Relaxed crystal structures

LaGaO3 (Pnma), relaxed in r2SCAN+U:
{"group": "Pbnm", "cell": {"a": 5.523, "b": 5.501, "c": 7.781}, "sites": [["La", "4c", 0.9947, 0.0202, 0.25], ["Ga", "4b", 0.5, 0, 0], ["O", "4c", 0.0694, 0.4914, 0.25], ["O", "8d", 0.7269, 0.2737, 0.0372]]}

LaBiO3 (P4/nmm), relaxed in r2SCAN+U:
{"group": "P4/nmm", "origin": 2, "cell": {"a": 4.018, "c": 10.785}, "sites": [["La", "2c", 0.25, 0.25, 0.1182], ["Bi", "2c", 0.25, 0.25, 0.6327], ["O", "2a", 0.75, 0.25, 0], ["O", "4f", 0.75, 0.25, 0.2843]]}

NdBiO3 (P4/nmm), relaxed in r2SCAN+U:
{"group": "P4/nmm", "origin": 2, "cell": {"a": 3.971, "c": 10.766}, "sites": [["Nd", "2c", 0.25, 0.25, 0.1146], ["Bi", "2c", 0.25, 0.25, 0.6376], ["O", "2a", 0.75, 0.25, 0], ["O", "4f", 0.75, 0.25, 0.2765]]}

LaBiO3 (P-43m), relaxed in r2SCAN+U:
{"group": "P-43m", "cell": {"a": 11.36}, "sites": [["La", "12h", 0.2526, 0.5, 0], ["La", "4e", 0.2441, 0.2441, 0.2441], ["Bi", "4e", 0.7465, 0.7465, 0.7465], ["Bi", "6f", 0.2744, 0, 0], ["Bi", "6g", 0.2166, 0.5, 0.5], ["O", "12i", 0.1095, 0.1095, 0.3748], ["O", "12i", 0.3702, 0.3702, 0.1482], ["O", "12i", 0.8676, 0.8676, 0.662], ["O", "12i", 0.6097, 0.6097, 0.8843]]}

LaBiO3 (C2/m), relaxed in r2SCAN+U:
{"group": "C2/m", "cell": {"a": 17.387, "b": 4.017, "c": 13.374, "beta": 128.23}, "sites": [["La", "2a", 0, 0, 0], ["La", "2d", 0, 0.5, 0.5], ["La", "4i", 0.3778, 0, 0.1195], ["Bi", "4i", 0.1058, 0, 0.3689], ["Bi", "4i", 0.2351, 0, 0.7618], ["O", "4i", 0.3943, 0, 0.9402], ["O", "4i", 0.9854, 0, 0.1659], ["O", "4i", 0.5419, 0, 0.3412], ["O", "4i", 0.0863, 0, 0.5086], ["O", "4i", 0.6617, 0, 0.7238], ["O", "4i", 0.2121, 0, 0.8991]]}

LaBiO3 (C2/m), relaxed in r2SCAN+U:
{"group": "C2/m", "cell": {"a": 25.87, "b": 4.035, "c": 13.842, "beta": 93.42}, "sites": [["La", "2a", 0, 0, 0], ["La", "2c", 0, 0, 0.5], ["La", "4i", 0.6257, 0, 0.9346], ["La", "4i", 0.7526, 0, 0.1177], ["La", "4i", 0.8732, 0, 0.3089], ["Bi", "4i", 0.1299, 0, 0.1763], ["Bi", "4i", 0.251, 0, 0.3593], ["Bi", "4i", 0.3765, 0, 0.5424], ["Bi", "4i", 0.5092, 0, 0.7438], ["O", "4i", 0.5202, 0, 0.904], ["O", "4i", 0.0918, 0, 0.0365], ["O", "4i", 0.6512, 0, 0.1268], ["O", "4i", 0.2149, 0, 0.2144], ["O", "4i", 0.7729, 0, 0.3111], ["O", "4i", 0.3342, 0, 0.3966], ["O", "4i", 0.8949, 0, 0.4902], ["O", "4i", 0.4566, 0, 0.558], ["O", "4i", 0.026, 0, 0.6773], ["O", "4i", 0.59, 0, 0.7544], ["O", "4i", 0.1535, 0, 0.8565], ["O", "4i", 0.7166, 0, 0.9546]]}

LaBiO3 (R-3m), relaxed in r2SCAN+U:
{"group": "R-3m", "cell": {"a": 3.979, "c": 40.023}, "sites": [["La", "6c", 0, 0, 0.3719], ["Bi", "6c", 0, 0, 0.121], ["O", "6c", 0, 0, 0.0708], ["O", "6c", 0, 0, 0.4526], ["O", "6c", 0, 0, 0.3115]]}

LaBiO3 (C2/m), relaxed in r2SCAN+U:
{"group": "C2/m", "cell": {"a": 39.585, "b": 4.03, "c": 13.748, "beta": 101.87}, "sites": [["La", "2a", 0, 0, 0], ["La", "2c", 0, 0, 0.5], ["La", "4i", 0.5837, 0, 0.127], ["La", "4i", 0.6678, 0, 0.0056], ["La", "4i", 0.7515, 0, 0.8826], ["La", "4i", 0.8352, 0, 0.7598], ["La", "4i", 0.915, 0, 0.6269], ["Bi", "4i", 0.0864, 0, 0.8851], ["Bi", "4i", 0.1689, 0, 0.7623], ["Bi", "4i", 0.252, 0, 0.6393], ["Bi", "4i", 0.3332, 0, 0.5146], ["Bi", "4i", 0.4174, 0, 0.3938], ["Bi", "4i", 0.5064, 0, 0.261], ["O", "4i", 0.514, 0, 0.1062], ["O", "4i", 0.0611, 0, 0.0071], ["O", "4i", 0.6004, 0, 0.9461], ["O", "4i", 0.1429, 0, 0.8864], ["O", "4i", 0.683, 0, 0.8218], ["O", "4i", 0.2249, 0, 0.7616], ["O", "4i", 0.7661, 0, 0.6986], ["O", "4i", 0.308, 0, 0.6413], ["O", "4i", 0.8477, 0, 0.5745], ["O", "4i", 0.3884, 0, 0.5185], ["O", "4i", 0.9295, 0, 0.4558], ["O", "4i", 0.4708, 0, 0.42], ["O", "4i", 0.0176, 0, 0.3361], ["O", "4i", 0.5602, 0, 0.292], ["O", "4i", 0.1023, 0, 0.2201], ["O", "4i", 0.6441, 0, 0.1544], ["O", "4i", 0.1871, 0, 0.0945], ["O", "4i", 0.7291, 0, 0.0308]]}

LaBiO3 (C2/m), relaxed in r2SCAN+U:
{"group": "C2/m", "cell": {"a": 13.269, "b": 4.037, "c": 7.01, "beta": 104.34}, "sites": [["La", "4i", 0.3735, 0, 0.5902], ["Bi", "4i", 0.1081, 0, 0.8548], ["O", "4i", 0.9426, 0, 0.7833], ["O", "4i", 0.5708, 0, 0.7169], ["O", "4i", 0.1977, 0, 0.6186]]}
